Relaxed structures from a DFT study of H on N's site at the threading edge (a-type) dislocation in GaN (P63mc)

They can include metastable forms and reference structures, such as a clean host or a free molecule. Learned potentials proposed many of the starting structures, and made any amorphous part.

The defect in the dipole's cell (Ga340HN339), relaxed in r2SCAN:
680
Lattice="27.1054 0 -0.0001 1.511 27.6512 -0.0001 0 0 10.3674" pbc="T T T"
Ga 16.189 1.615 0
Ga 19.521 1.556 0
Ga 22.859 1.605 0
Ga 12.821 1.77 0.001
Ga 26.246 1.754 0.001
Ga 2.554 1.934 0.001
Ga 9.427 1.946 0.001
Ga 4.12 4.735 0.001
Ga 7.867 4.753 0.002
Ga 14.913 9.951 0
Ga 11.896 10.135 0.001
Ga 27.193 10.051 0
Ga 16.502 12.704 -0.001
Ga 13.505 12.902 0.002
Ga 1.44 13.061 0.001
Ga 10.529 13.128 0.002
Ga 4.45 13.269 0.001
Ga 7.514 13.289 0.002
Ga 15.092 15.669 0.007
Ga 26.968 15.77 0.007
Ga 12.088 15.866 0.006
Ga 2.888 15.975 0.006
Ga 9.049 16.017 0.006
Ga 5.967 16.058 0.005
Ga 16.814 18.413 0.009
Ga 25.248 18.472 0.009
Ga 13.737 18.602 0.007
Ga 1.235 18.679 0.007
Ga 10.638 18.746 0.006
Ga 4.364 18.794 0.006
Ga 7.507 18.815 0.005
Ga 18.862 21.094 0.008
Ga 23.197 21.117 0.007
Ga 15.586 21.282 0.008
Ga 26.488 21.328 0.008
Ga 12.347 21.444 0.004
Ga 2.646 21.484 0.004
Ga 9.12 21.539 0.004
Ga 5.889 21.555 0.004
Ga 21.031 23.697 0.012
Ga 17.532 23.892 0.01
Ga 24.539 23.911 0.01
Ga 14.149 24.074 0.005
Ga 27.942 24.098 0.005
Ga 4.193 24.24 0.003
Ga 10.811 24.224 0.003
Ga 7.506 24.282 0.003
Ga 19.346 26.494 0.003
Ga 22.718 26.496 0.003
Ga 15.943 26.661 0.005
Ga 26.137 26.665 0.005
Ga 2.44 26.84 0.003
Ga 12.556 26.837 0.003
Ga 5.833 26.991 0.001
Ga 9.176 26.99 0.001
Ga 19.818 18.037 0.126
Ga 22.249 18.055 0.128
N 19.524 7.015 1.95
N 22.733 7.035 1.95
N 17.978 9.822 1.94
N 21.077 9.787 1.937
N 24.169 9.865 1.938
N 14.906 9.96 1.946
N 11.878 10.149 1.947
N 27.21 10.058 1.942
N 3.035 10.379 1.925
N 8.943 10.421 1.926
N 5.988 10.652 1.903
N 19.527 12.567 1.914
N 22.571 12.588 1.913
N 16.504 12.711 1.94
N 25.581 12.781 1.937
N 13.509 12.92 1.946
N 1.435 13.07 1.939
N 10.533 13.139 1.941
N 4.437 13.296 1.932
N 7.526 13.317 1.933
N 21.036 15.325 1.923
N 18.038 15.44 1.921
N 24.031 15.483 1.921
N 15.083 15.689 1.949
N 26.974 15.785 1.947
N 12.089 15.883 1.947
N 2.885 15.992 1.944
N 9.058 16.034 1.945
N 5.969 16.071 1.944
N 16.693 18.443 1.941
N 25.364 18.499 1.94
N 13.689 18.623 1.949
N 1.281 18.696 1.947
N 4.38 18.802 1.949
N 10.626 18.758 1.95
N 18.584 21.167 1.936
N 23.469 21.188 1.935
N 19.521 1.535 1.965
N 16.192 1.591 1.967
N 22.857 1.578 1.966
N 12.818 1.748 1.966
N 26.25 1.728 1.965
N 2.559 1.91 1.968
N 9.422 1.925 1.969
N 5.994 2.086 1.976
N 17.881 4.283 1.959
N 21.165 4.269 1.958
N 24.472 4.338 1.96
N 14.586 4.375 1.961
N 0.73 4.497 1.963
N 11.242 4.537 1.965
N 4.167 4.708 1.973
N 7.818 4.727 1.974
N 16.323 7.079 1.953
N 25.955 7.148 1.952
N 13.12 7.216 1.956
N 2.092 7.363 1.952
N 9.892 7.415 1.954
N 5.211 7.798 1.952
N 6.78 7.809 1.953
N 19.549 18.15 2.03
N 22.511 18.167 2.031
N 7.51 18.821 1.95
N 15.496 21.3 1.959
N 26.575 21.341 1.958
N 12.319 21.447 1.957
N 2.675 21.482 1.957
N 5.897 21.55 1.957
N 9.115 21.536 1.958
N 21.031 23.645 1.989
N 17.513 23.891 1.975
N 24.558 23.906 1.974
N 14.139 24.062 1.966
N 27.953 24.08 1.966
N 4.196 24.222 1.964
N 10.81 24.21 1.964
N 7.507 24.267 1.964
N 19.35 26.465 1.974
N 22.714 26.465 1.974
N 15.94 26.64 1.969
N 26.14 26.639 1.969
N 2.441 26.813 1.967
N 12.555 26.814 1.967
N 5.83 26.966 1.969
N 9.18 26.967 1.969
Ga 19.915 19.972 2.532
Ga 22.143 19.987 2.532
Ga 17.85 0.677 2.593
Ga 21.192 0.676 2.593
Ga 14.472 0.829 2.595
Ga 24.585 0.826 2.594
Ga 0.887 1 2.595
Ga 11.085 1.004 2.595
Ga 4.307 1.17 2.593
Ga 7.681 1.172 2.593
Ga 16.217 3.441 2.592
Ga 19.52 3.384 2.591
Ga 22.83 3.425 2.591
Ga 12.881 3.59 2.593
Ga 26.185 3.567 2.592
Ga 2.482 3.751 2.597
Ga 9.499 3.769 2.597
Ga 5.995 3.966 2.598
Ga 17.908 6.127 2.59
Ga 21.135 6.111 2.589
Ga 14.686 6.22 2.591
Ga 24.373 6.18 2.589
Ga 0.528 6.334 2.59
Ga 11.449 6.379 2.591
Ga 3.818 6.532 2.592
Ga 8.175 6.554 2.594
Ga 16.402 8.921 2.592
Ga 19.52 8.854 2.588
Ga 22.649 8.874 2.588
Ga 25.756 8.985 2.592
Ga 13.324 9.06 2.595
Ga 1.7 9.189 2.596
Ga 10.291 9.249 2.598
Ga 4.61 9.555 2.591
Ga 7.378 9.572 2.591
Ga 21.057 11.616 2.58
Ga 17.982 11.655 2.585
Ga 24.128 11.696 2.584
Ga 14.946 11.803 2.593
Ga 27.151 11.899 2.592
Ga 11.947 12 2.594
Ga 3.007 12.2 2.594
Ga 8.973 12.243 2.594
Ga 5.988 12.408 2.594
Ga 19.5 14.382 2.554
Ga 22.586 14.403 2.554
Ga 16.499 14.542 2.594
Ga 25.583 14.609 2.594
Ga 13.525 14.768 2.595
Ga 1.438 14.9 2.596
Ga 10.53 14.971 2.595
Ga 4.446 15.1 2.597
Ga 7.507 15.122 2.597
Ga 21.036 17.119 2.616
Ga 18.038 17.247 2.61
Ga 24.034 17.288 2.611
Ga 15.133 17.536 2.595
Ga 26.935 17.623 2.596
Ga 12.119 17.721 2.595
Ga 2.857 17.815 2.596
Ga 5.951 17.892 2.596
Ga 9.054 17.858 2.596
Ga 16.989 20.261 2.596
Ga 25.075 20.311 2.596
Ga 13.863 20.454 2.592
Ga 28.218 20.519 2.593
Ga 4.304 20.629 2.593
Ga 10.694 20.588 2.593
Ga 7.504 20.65 2.594
Ga 19.158 22.921 2.599
Ga 22.907 22.939 2.598
Ga 15.766 23.12 2.591
Ga 26.313 23.156 2.592
Ga 2.559 23.311 2.592
Ga 12.436 23.279 2.592
Ga 5.863 23.383 2.593
Ga 9.145 23.371 2.593
Ga 21.031 25.549 2.593
Ga 17.599 25.723 2.595
Ga 24.472 25.735 2.596
Ga 14.207 25.896 2.595
Ga 27.883 25.912 2.595
Ga 4.166 26.061 2.593
Ga 7.506 26.11 2.593
Ga 10.838 26.051 2.593
N 17.912 6.129 4.544
N 21.128 6.116 4.542
N 14.709 6.218 4.544
N 24.349 6.183 4.542
N 0.448 6.324 4.54
N 11.534 6.366 4.542
N 3.562 6.49 4.522
N 8.437 6.511 4.523
N 19.516 8.845 4.532
N 16.402 8.907 4.535
N 22.644 8.864 4.531
N 13.341 9.044 4.538
N 25.743 8.969 4.532
N 1.663 9.168 4.532
N 10.333 9.225 4.535
N 4.539 9.54 4.503
N 7.453 9.556 4.504
N 17.965 11.629 4.524
N 21.056 11.598 4.52
N 24.144 11.671 4.523
N 14.937 11.784 4.535
N 27.159 11.882 4.532
N 11.943 11.98 4.538
N 3.004 12.194 4.525
N 8.979 12.236 4.527
N 5.989 12.373 4.514
N 19.469 14.332 4.473
N 22.619 14.354 4.472
N 16.491 14.528 4.533
N 25.593 14.597 4.532
N 13.517 14.749 4.54
N 1.444 14.891 4.534
N 10.523 14.96 4.537
N 4.452 15.084 4.532
N 7.5 15.105 4.532
N 21.038 17.011 4.519
N 18.066 17.234 4.531
N 24.008 17.277 4.532
N 15.15 17.521 4.544
N 26.919 17.614 4.541
N 12.123 17.71 4.544
N 2.853 17.807 4.541
N 9.05 17.85 4.542
N 5.948 17.887 4.541
N 4.291 20.634 4.55
N 7.502 20.655 4.549
N 17.846 0.7 4.561
N 21.195 0.7 4.561
N 14.471 0.852 4.559
N 24.584 0.853 4.558
N 0.886 1.029 4.559
N 11.086 1.028 4.56
N 4.312 1.203 4.564
N 7.676 1.203 4.564
N 19.519 3.399 4.553
N 22.829 3.444 4.552
N 16.217 3.456 4.553
N 12.889 3.604 4.554
N 26.177 3.585 4.553
N 2.47 3.765 4.561
N 9.513 3.78 4.562
N 5.995 4.026 4.574
N 20.25 19.882 4.569
N 21.81 19.893 4.569
N 17.138 20.247 4.557
N 24.929 20.3 4.556
N 13.908 20.451 4.554
N 28.174 20.52 4.552
N 10.705 20.59 4.551
N 19.207 22.943 4.573
N 22.86 22.963 4.572
N 15.786 23.129 4.562
N 26.294 23.17 4.561
N 2.552 23.329 4.557
N 12.441 23.293 4.557
N 5.861 23.399 4.555
N 9.145 23.385 4.555
N 21.032 25.581 4.571
N 17.604 25.743 4.564
N 24.467 25.758 4.564
N 14.209 25.918 4.56
N 27.881 25.939 4.56
N 4.168 26.089 4.56
N 7.505 26.132 4.558
N 10.834 26.076 4.56
Ga 4.885 7.715 5.087
Ga 7.111 7.731 5.089
Ga 21.038 15.204 5.068
Ga 19.632 18.111 5.141
Ga 22.431 18.128 5.143
Ga 16.189 1.615 5.184
Ga 19.52 1.556 5.184
Ga 22.859 1.605 5.184
Ga 12.82 1.77 5.185
Ga 26.247 1.754 5.185
Ga 2.554 1.934 5.185
Ga 9.427 1.946 5.185
Ga 5.995 2.12 5.182
Ga 17.882 4.295 5.181
Ga 21.162 4.283 5.18
Ga 14.592 4.387 5.18
Ga 24.465 4.355 5.179
Ga 0.71 4.509 5.178
Ga 11.263 4.546 5.178
Ga 4.121 4.735 5.185
Ga 7.867 4.753 5.186
Ga 19.522 7.016 5.178
Ga 22.72 7.038 5.178
Ga 16.333 7.077 5.179
Ga 25.911 7.147 5.177
Ga 13.166 7.212 5.179
Ga 1.946 7.353 5.179
Ga 10.043 7.403 5.181
Ga 17.972 9.808 5.18
Ga 21.074 9.775 5.175
Ga 14.91 9.947 5.183
Ga 24.167 9.851 5.18
Ga 27.195 10.046 5.183
Ga 11.895 10.134 5.185
Ga 3.013 10.377 5.18
Ga 8.969 10.418 5.181
Ga 5.99 10.576 5.169
Ga 19.515 12.542 5.173
Ga 22.584 12.563 5.174
Ga 16.496 12.695 5.18
Ga 25.589 12.765 5.18
Ga 13.502 12.9 5.185
Ga 1.444 13.06 5.184
Ga 10.527 13.127 5.186
Ga 4.452 13.268 5.185
Ga 7.514 13.289 5.185
Ga 18.054 15.419 5.188
Ga 24.018 15.462 5.188
Ga 15.08 15.669 5.187
Ga 26.979 15.771 5.187
Ga 12.082 15.867 5.189
Ga 2.894 15.976 5.189
Ga 9.047 16.017 5.189
Ga 5.968 16.058 5.189
Ga 16.734 18.416 5.21
Ga 25.326 18.476 5.21
Ga 13.705 18.607 5.194
Ga 1.267 18.685 5.194
Ga 10.627 18.748 5.191
Ga 4.374 18.796 5.191
Ga 7.507 18.816 5.19
Ga 18.849 21.121 5.205
Ga 23.21 21.143 5.204
Ga 15.58 21.286 5.188
Ga 26.494 21.332 5.189
Ga 12.343 21.448 5.188
Ga 2.65 21.488 5.188
Ga 9.119 21.541 5.188
Ga 5.89 21.557 5.188
Ga 21.031 23.702 5.195
Ga 17.528 23.899 5.195
Ga 24.543 23.918 5.195
Ga 14.147 24.076 5.188
Ga 27.944 24.1 5.189
Ga 4.195 24.241 5.187
Ga 10.81 24.226 5.187
Ga 7.506 24.283 5.187
Ga 19.346 26.495 5.187
Ga 22.718 26.497 5.187
Ga 15.942 26.663 5.189
Ga 26.138 26.667 5.189
Ga 2.44 26.841 5.187
Ga 12.555 26.838 5.187
Ga 5.834 26.992 5.185
Ga 9.176 26.99 5.185
N 21.037 15.176 6.942
N 19.521 1.534 7.149
N 22.857 1.576 7.15
N 26.25 1.727 7.149
N 17.881 4.281 7.143
N 21.164 4.267 7.142
N 24.473 4.337 7.144
N 14.586 4.374 7.145
N 0.73 4.496 7.147
N 11.242 4.537 7.149
N 19.524 7.012 7.134
N 22.734 7.033 7.134
N 16.322 7.077 7.137
N 25.956 7.146 7.137
N 13.12 7.216 7.14
N 2.092 7.362 7.136
N 9.892 7.415 7.138
N 5.211 7.798 7.136
N 6.78 7.809 7.137
N 17.975 9.816 7.125
N 21.077 9.778 7.119
N 24.172 9.858 7.124
N 14.906 9.959 7.13
N 11.878 10.149 7.13
N 27.211 10.057 7.126
N 3.035 10.379 7.109
N 8.943 10.421 7.11
N 5.988 10.653 7.086
N 19.519 12.552 7.11
N 22.58 12.573 7.11
N 16.503 12.709 7.122
N 25.582 12.779 7.119
N 13.509 12.92 7.13
N 1.435 13.07 7.123
N 10.533 13.139 7.125
N 4.437 13.296 7.116
N 7.526 13.317 7.117
N 18.057 15.433 7.121
N 24.013 15.475 7.12
N 15.089 15.688 7.131
N 26.968 15.784 7.127
N 12.091 15.883 7.131
N 2.882 15.992 7.128
N 9.059 16.034 7.129
N 5.969 16.071 7.128
N 19.574 18.11 7.054
N 22.484 18.125 7.056
N 16.713 18.436 7.149
N 25.343 18.492 7.148
N 13.698 18.62 7.138
N 1.272 18.693 7.136
N 4.377 18.801 7.135
N 7.51 18.821 7.135
N 10.629 18.757 7.136
N 18.595 21.149 7.131
N 23.458 21.169 7.13
N 15.498 21.298 7.14
N 26.573 21.339 7.139
N 12.32 21.446 7.142
N 2.673 21.481 7.141
N 5.897 21.549 7.141
N 9.116 21.536 7.142
N 14.14 24.061 7.15
N 27.952 24.079 7.15
N 4.196 24.221 7.148
N 10.81 24.209 7.148
N 7.507 24.266 7.148
N 16.192 1.59 7.15
N 12.818 1.747 7.15
N 2.559 1.909 7.152
N 9.422 1.925 7.153
N 5.994 2.086 7.159
N 4.167 4.707 7.157
N 7.818 4.727 7.158
N 21.031 23.639 7.171
N 17.517 23.883 7.16
N 24.553 23.897 7.159
N 19.351 26.463 7.158
N 22.713 26.462 7.158
N 15.942 26.637 7.153
N 26.139 26.636 7.153
N 2.441 26.812 7.151
N 12.556 26.814 7.151
N 5.83 26.966 7.153
N 9.18 26.966 7.153
Ga 21.035 17 7.482
Ga 19.526 14.373 7.749
Ga 22.56 14.394 7.749
Ga 19.917 19.916 7.693
Ga 22.14 19.931 7.693
Ga 17.85 0.675 7.777
Ga 21.192 0.674 7.777
Ga 14.472 0.827 7.779
Ga 24.584 0.824 7.778
Ga 0.887 0.999 7.779
Ga 11.085 1.003 7.779
Ga 4.307 1.169 7.777
Ga 7.681 1.171 7.777
Ga 16.217 3.44 7.776
Ga 19.52 3.383 7.775
Ga 22.83 3.424 7.775
Ga 12.881 3.589 7.777
Ga 26.185 3.566 7.776
Ga 2.482 3.751 7.781
Ga 9.499 3.769 7.781
Ga 5.995 3.966 7.782
Ga 17.908 6.125 7.774
Ga 21.135 6.11 7.773
Ga 14.685 6.219 7.775
Ga 24.374 6.178 7.773
Ga 0.529 6.333 7.774
Ga 11.449 6.379 7.775
Ga 3.818 6.532 7.776
Ga 8.175 6.554 7.778
Ga 16.4 8.918 7.777
Ga 19.519 8.851 7.772
Ga 22.65 8.87 7.772
Ga 25.758 8.982 7.777
Ga 13.324 9.06 7.779
Ga 1.7 9.189 7.78
Ga 10.291 9.249 7.781
Ga 4.611 9.555 7.775
Ga 7.378 9.572 7.775
Ga 17.976 11.648 7.771
Ga 21.057 11.607 7.76
Ga 24.135 11.689 7.771
Ga 14.946 11.803 7.777
Ga 27.151 11.899 7.775
Ga 11.947 12.001 7.778
Ga 3.007 12.2 7.777
Ga 8.973 12.243 7.778
Ga 5.988 12.409 7.777
Ga 16.506 14.542 7.773
Ga 25.576 14.609 7.772
Ga 13.529 14.769 7.778
Ga 1.433 14.901 7.778
Ga 10.532 14.972 7.779
Ga 4.444 15.101 7.781
Ga 7.507 15.122 7.781
Ga 18.095 17.251 7.792
Ga 23.976 17.291 7.792
Ga 15.147 17.531 7.785
Ga 26.92 17.617 7.786
Ga 12.125 17.72 7.781
Ga 2.852 17.814 7.782
Ga 5.949 17.892 7.781
Ga 9.055 17.857 7.781
Ga 16.988 20.264 7.785
Ga 25.076 20.314 7.785
Ga 13.865 20.453 7.777
Ga 28.215 20.518 7.778
Ga 4.303 20.628 7.778
Ga 10.695 20.588 7.778
Ga 7.504 20.65 7.778
Ga 19.164 22.908 7.788
Ga 22.9 22.926 7.788
Ga 15.767 23.118 7.776
Ga 26.312 23.154 7.776
Ga 2.558 23.31 7.777
Ga 12.437 23.278 7.776
Ga 5.863 23.383 7.777
Ga 9.145 23.37 7.777
Ga 21.031 25.545 7.777
Ga 17.601 25.718 7.78
Ga 24.47 25.73 7.78
Ga 14.208 25.895 7.779
Ga 27.883 25.91 7.779
Ga 4.166 26.061 7.777
Ga 7.506 26.11 7.777
Ga 10.838 26.051 7.777
H 21.026 16.51 8.953
N 17.846 0.699 9.745
N 21.196 0.7 9.744
N 14.472 0.851 9.742
N 24.583 0.852 9.742
N 0.885 1.028 9.743
N 11.086 1.027 9.744
N 4.312 1.203 9.748
N 7.676 1.203 9.748
N 19.519 3.4 9.736
N 22.828 3.445 9.736
N 16.218 3.457 9.737
N 12.89 3.604 9.738
N 26.176 3.586 9.737
N 2.469 3.766 9.745
N 9.513 3.78 9.746
N 17.913 6.132 9.727
N 21.128 6.119 9.726
N 14.712 6.221 9.728
N 24.348 6.186 9.726
N 0.446 6.327 9.724
N 11.534 6.367 9.726
N 3.561 6.492 9.706
N 8.437 6.511 9.707
N 16.408 8.916 9.72
N 19.517 8.851 9.717
N 22.642 8.871 9.716
N 13.343 9.046 9.721
N 25.737 8.978 9.718
N 1.66 9.17 9.716
N 10.334 9.226 9.718
N 4.538 9.541 9.687
N 7.453 9.557 9.688
N 21.056 11.607 9.698
N 17.98 11.654 9.711
N 24.128 11.696 9.71
N 14.944 11.79 9.719
N 27.152 11.888 9.716
N 11.946 11.982 9.722
N 3.001 12.196 9.709
N 8.98 12.237 9.71
N 5.988 12.374 9.698
N 19.537 14.402 9.693
N 22.55 14.425 9.692
N 16.508 14.537 9.712
N 25.576 14.607 9.71
N 13.528 14.752 9.724
N 1.434 14.893 9.718
N 10.528 14.961 9.721
N 4.448 15.086 9.715
N 7.5 15.106 9.716
N 18.226 17.26 9.725
N 23.849 17.301 9.724
N 15.206 17.519 9.731
N 26.863 17.61 9.729
N 12.144 17.71 9.729
N 2.833 17.807 9.726
N 9.056 17.85 9.726
N 5.943 17.887 9.725
N 20.244 19.823 9.732
N 21.818 19.834 9.732
N 17.143 20.252 9.738
N 24.924 20.304 9.738
N 13.915 20.449 9.737
N 28.167 20.517 9.736
N 4.288 20.632 9.734
N 10.708 20.588 9.734
N 7.502 20.654 9.733
N 15.788 23.126 9.746
N 26.292 23.166 9.745
N 2.55 23.327 9.741
N 12.443 23.29 9.741
N 5.861 23.398 9.739
N 9.146 23.384 9.739
N 17.606 25.738 9.748
N 24.465 25.754 9.747
N 14.21 25.917 9.744
N 27.88 25.937 9.743
N 4.168 26.088 9.743
N 7.505 26.131 9.742
N 10.835 26.075 9.744
N 5.995 4.026 9.758
N 19.214 22.931 9.758
N 22.853 22.951 9.757
N 21.032 25.578 9.754
Ga 4.884 7.716 10.271
Ga 7.111 7.732 10.272
Ga 5.995 2.12 10.366
Ga 17.882 4.297 10.364
Ga 21.162 4.285 10.364
Ga 14.593 4.389 10.364
Ga 24.465 4.357 10.363
Ga 0.709 4.511 10.362
Ga 11.263 4.546 10.362
Ga 19.523 7.021 10.362
Ga 22.719 7.042 10.361
Ga 16.336 7.083 10.363
Ga 13.168 7.214 10.363
Ga 25.908 7.153 10.361
Ga 1.945 7.355 10.363
Ga 10.043 7.403 10.364
Ga 17.979 9.822 10.363
Ga 21.074 9.785 10.36
Ga 24.16 9.866 10.363
Ga 3.011 10.378 10.364
Ga 8.969 10.419 10.365
Ga 5.989 10.577 10.353
Ga 19.534 12.575 10.35
Ga 22.563 12.597 10.35
Ga 25.583 12.775 10.366
Ga 18.064 15.438 10.361
Ga 21.037 15.384 10.361
Ga 24.008 15.481 10.362
